Relaxed structures: Pm-3m NiAl(110) on R-3m MoB2(10-14)

8 cells of NiAl(110) on 4 of MoB2(10-14), with [1-10] along [3-2-1-1]; the film is strained by +3.4% and −1.8% in the plane and +0.6% along its normal. The learned potential PET-MAD placed the film on the substrate, for up to three pairs of terminations. DFT then relaxed up to 6 Å on each side of the interface, with the rest of the substrate held and the rest of the film rigid, and the same atoms of each slab alone.

The interface (48 Al, 80 B, 40 Mo and 48 Ni atoms), relaxed in r2SCAN+rVV10:
216
Lattice="3.0095 7.7869 0 -9.0284 7.7869 0 0 0 35.84" pbc="T T F"
B 0 2.348 6.796
B -6.019 10.135 6.796
B -3.01 10.135 6.796
B 0 10.135 6.796
Mo -7.524 8.423 6.889
Mo -4.515 8.423 6.889
Mo -1.505 8.423 6.889
Mo 1.504 8.423 6.889
B -6.021 6.716 6.964
B -3.011 6.716 6.964
B -0.002 6.716 6.964
B -6.021 14.503 6.964
B -1.505 2.852 7.365
B -7.524 10.638 7.365
B -4.514 10.639 7.365
B -1.505 10.638 7.365
B -4.517 6.287 7.612
B -1.507 6.286 7.612
B 1.502 6.286 7.612
B -4.517 14.073 7.612
Mo -3.009 4.539 7.749
Mo 0.001 4.539 7.749
Mo -6.018 12.325 7.749
Mo -3.009 12.325 7.749
B -7.525 7.708 9.024
B -4.516 7.708 9.024
B -1.506 7.708 9.024
B 1.503 7.708 9.024
Mo 0.001 1.704 9.08
B -1.506 3.507 9.113
Mo -6.019 9.491 9.08
Mo -3.009 9.491 9.08
Mo 0 9.491 9.08
B -7.525 11.294 9.113
B -4.515 11.294 9.113
B -1.506 11.294 9.113
B -3.011 3.865 9.918
B -0.001 3.865 9.918
B -6.02 11.652 9.918
B -3.011 11.651 9.918
Mo -4.514 5.695 10.012
Mo -1.505 5.695 10.012
Mo 1.504 5.695 10.012
Mo -4.514 13.482 10.012
B -6.02 7.494 10.074
B -3.01 7.494 10.074
B -0.001 7.494 10.074
B -6.02 15.281 10.074
B 0 1.071 11.334
B -6.019 8.858 11.334
B -3.01 8.858 11.334
B 0 8.858 11.334
Mo -1.505 2.881 11.403
Mo -7.524 10.668 11.403
Mo -4.514 10.668 11.403
Mo -1.505 10.668 11.403
B -3.01 4.708 11.462
B 0 4.708 11.462
B -6.019 12.495 11.462
B -3.01 12.495 11.462
B -4.514 5.069 12.255
B -1.506 5.062 12.251
B 1.507 5.063 12.254
Mo -6.015 6.889 12.345
Mo -3.012 6.886 12.336
Mo 0.002 6.892 12.329
B -4.513 12.853 12.256
Mo -6.02 14.675 12.342
B -7.525 8.687 12.405
B -4.516 8.691 12.408
B -1.504 8.694 12.395
B 1.499 8.687 12.395
B -1.508 2.239 13.645
Mo -3.014 4.072 13.738
Mo -0.002 4.072 13.716
B -7.514 10.022 13.652
B -4.511 10.031 13.665
B -1.498 10.034 13.654
Mo -6.018 11.851 13.732
Mo -3.01 11.856 13.732
B -4.517 5.877 13.817
B -1.503 5.875 13.802
B 1.505 5.87 13.808
B -4.509 13.666 13.815
B -6.011 6.245 14.638
B -3.005 6.246 14.603
B 0 6.242 14.598
Mo -1.481 8.044 14.638
Mo 1.502 8.04 14.632
B -6.02 14.025 14.622
B -0.003 2.07 14.657
Mo -7.508 8.037 14.657
Mo -4.52 8.043 14.682
B -6.025 9.851 14.701
B -3.009 9.866 14.699
B 0.005 9.863 14.699
B -3.019 3.442 15.993
B -0.008 3.412 15.959
Mo -1.487 5.214 16.024
B -6.007 11.196 15.988
B -2.989 11.226 16.003
Mo -4.52 13.013 16.036
Mo -4.499 5.241 16.058
Mo 1.482 5.24 16.067
B -2.995 7.016 16.18
B 0.016 7.006 16.194
B -6.015 14.777 16.214
B -6.004 6.999 16.281
Mo -0.018 1.371 16.806
B -1.473 3.169 16.876
B -1.482 7.38 16.91
Mo -6.041 9.177 16.899
Mo -2.925 9.212 16.852
Mo -0.001 9.205 16.881
B -7.58 10.887 16.866
B -4.496 10.947 16.931
B -4.451 7.448 17.036
B 1.51 7.421 17.005
B -1.492 10.962 16.999
B -7.535 7.327 17.093
Ni -6.206 11.706 18.093
Ni -2.943 6.361 18.185
Ni -5.642 6.929 18.61
Al -4.902 4.623 18.8
Ni -0.575 4.969 18.761
Al 1.718 6.06 18.802
Al -2.391 3.38 18.873
Ni 1.493 8.453 18.875
Al -4.61 13.32 18.861
Al 0.415 2.689 18.993
Al -0.871 7.583 18.978
Ni -7.962 8.039 18.977
Ni -1.563 10.07 18.961
Ni -4.052 10.803 18.951
Al -3.65 8.451 19.173
Al -6.1 9.515 19.368
Al -1.652 5.536 20.824
Ni 0.488 6.893 20.831
Ni -3.251 12.849 20.815
Ni -1.037 3.134 20.917
Ni -3.668 4.016 20.902
Al 1.01 4.521 20.922
Al -4.235 6.487 20.865
Al -0.051 9.379 20.882
Al -5.352 11.46 20.943
Ni -5.932 13.856 20.875
Al -0.447 0.672 20.974
Al -6.823 7.456 20.988
Ni -2.149 7.98 20.999
Al -2.728 10.423 21.008
Ni -7.5 9.889 21.133
Ni -4.744 8.995 21.191
Al -4.981 4.574 22.949
Ni -0.296 5.074 22.933
Ni -2.901 6.004 22.907
Al -4.598 13.325 22.942
Al 0.24 2.64 23.027
Al -2.35 3.597 22.961
Al 1.785 6.504 22.953
Ni -5.514 7 22.967
Al -0.813 7.472 22.958
Ni -8.2 7.961 22.991
Al -3.428 8.434 23.045
Ni 1.215 8.958 22.983
Ni -1.366 9.923 22.975
Ni -4.039 10.896 23.01
Ni -6.689 11.859 22.953
Al -6.128 9.433 23.055
Al -0.468 0.664 25.003
Ni -1.032 3.097 25.015
Ni -3.665 4.07 25.015
Al 1.037 4.558 25.003
Al -1.596 5.531 25.003
Al -4.23 6.504 25.003
Ni 0.473 6.99 25.015
Al -6.863 7.478 25.003
Ni -2.16 7.963 25.015
Ni -4.794 8.937 25.015
Al -0.092 9.424 25.003
Ni -7.427 9.91 25.015
Al -2.725 10.398 25.003
Al -5.358 11.371 25.003
Ni -3.289 12.83 25.015
Ni -5.922 13.804 25.015
Al 0.285 2.613 27.045
Al -2.349 3.586 27.045
Al -4.982 4.56 27.045
Ni -0.28 5.046 26.991
Ni -2.913 6.019 26.991
Al 1.79 6.506 27.045
Ni -5.546 6.993 26.991
Al -0.844 7.48 27.045
Ni -8.18 7.966 26.991
Al -3.477 8.453 27.045
Ni 1.225 8.94 26.991
Al -6.11 9.427 27.045
Ni -1.408 9.913 26.991
Ni -4.042 10.886 26.991
Ni -6.675 11.86 26.991
Al -4.606 13.32 27.045
Ni -1.03 3.105 28.982
Ni -3.663 4.079 28.982
Ni 0.475 6.999 28.982
Ni -2.158 7.972 28.982
Ni -4.792 8.945 28.982
Ni -7.425 9.919 28.982
Ni -3.287 12.839 28.982
Ni -5.92 13.812 28.982
Al -0.467 0.672 29.098
Al 1.038 4.566 29.098
Al -1.595 5.539 29.098
Al -4.229 6.513 29.098
Al -6.862 7.486 29.098
Al -0.09 9.433 29.098
Al -2.724 10.406 29.098
Al -5.357 11.379 29.098

The strained slab of Pm-3m NiAl(110) alone (48 Al and 48 Ni atoms), relaxed in r2SCAN+rVV10:
96
Lattice="3.0095 7.7869 0 -9.0284 7.7869 0 0 0 24" pbc="T T F"
Al 0.315 2.585 6.864
Al -2.318 3.559 6.864
Al -4.952 4.532 6.864
Al 1.82 6.479 6.864
Al -0.814 7.452 6.864
Al -3.447 8.425 6.864
Al -6.08 9.399 6.864
Al -4.575 13.292 6.864
Ni -0.249 5.019 7.032
Ni -2.882 5.992 7.032
Ni -5.516 6.965 7.032
Ni -8.149 7.939 7.032
Ni 1.255 8.912 7.032
Ni -1.378 9.886 7.032
Ni -4.011 10.859 7.032
Ni -6.644 11.832 7.032
Al -0.438 0.637 8.955
Ni -1.002 3.07 8.971
Ni -3.635 4.043 8.971
Al 1.067 4.53 8.955
Al -1.566 5.503 8.955
Al -4.2 6.477 8.955
Ni 0.503 6.963 8.971
Al -6.833 7.45 8.955
Ni -2.131 7.937 8.971
Ni -4.764 8.91 8.971
Al -0.062 9.397 8.955
Ni -7.397 9.883 8.971
Al -2.695 10.37 8.955
Al -5.328 11.344 8.955
Ni -3.259 12.803 8.971
Ni -5.892 13.777 8.971
Al 0.315 2.583 10.989
Al -2.319 3.556 10.989
Al -4.952 4.53 10.989
Ni -0.25 5.016 10.974
Ni -2.883 5.99 10.974
Al 1.819 6.476 10.989
Ni -5.516 6.963 10.974
Al -0.814 7.45 10.989
Ni -8.149 7.936 10.974
Al -3.447 8.423 10.989
Ni 1.255 8.91 10.974
Al -6.08 9.396 10.989
Ni -1.378 9.883 10.974
Ni -4.011 10.856 10.974
Ni -6.645 11.83 10.974
Al -4.576 13.29 10.989
Al -0.438 0.636 13.007
Ni -1.002 3.069 13.019
Ni -3.635 4.042 13.019
Al 1.067 4.53 13.007
Al -1.566 5.503 13.007
Al -4.199 6.476 13.007
Ni 0.503 6.962 13.019
Al -6.833 7.45 13.007
Ni -2.13 7.935 13.019
Ni -4.763 8.909 13.019
Al -0.061 9.396 13.007
Ni -7.397 9.882 13.019
Al -2.695 10.37 13.007
Al -5.328 11.343 13.007
Ni -3.259 12.802 13.019
Ni -5.892 13.776 13.019
Al 0.315 2.585 15.05
Al -2.318 3.558 15.05
Al -4.952 4.532 15.05
Ni -0.25 5.018 14.995
Ni -2.883 5.991 14.995
Al 1.82 6.478 15.05
Ni -5.516 6.965 14.995
Al -0.813 7.452 15.05
Ni -8.149 7.938 14.995
Al -3.447 8.425 15.05
Ni 1.255 8.912 14.995
Al -6.08 9.399 15.05
Ni -1.378 9.885 14.995
Ni -4.011 10.858 14.995
Ni -6.645 11.832 14.995
Al -4.575 13.292 15.05
Ni -0.999 3.077 16.986
Ni -3.633 4.051 16.986
Ni 0.505 6.971 16.986
Ni -2.128 7.944 16.986
Ni -4.761 8.918 16.986
Ni -7.395 9.891 16.986
Ni -3.256 12.811 16.986
Ni -5.89 13.784 16.986
Al -0.436 0.644 17.102
Al 1.068 4.538 17.102
Al -1.565 5.511 17.102
Al -4.198 6.485 17.102
Al -6.832 7.458 17.102
Al -0.06 9.405 17.102
Al -2.693 10.378 17.102
Al -5.327 11.351 17.102
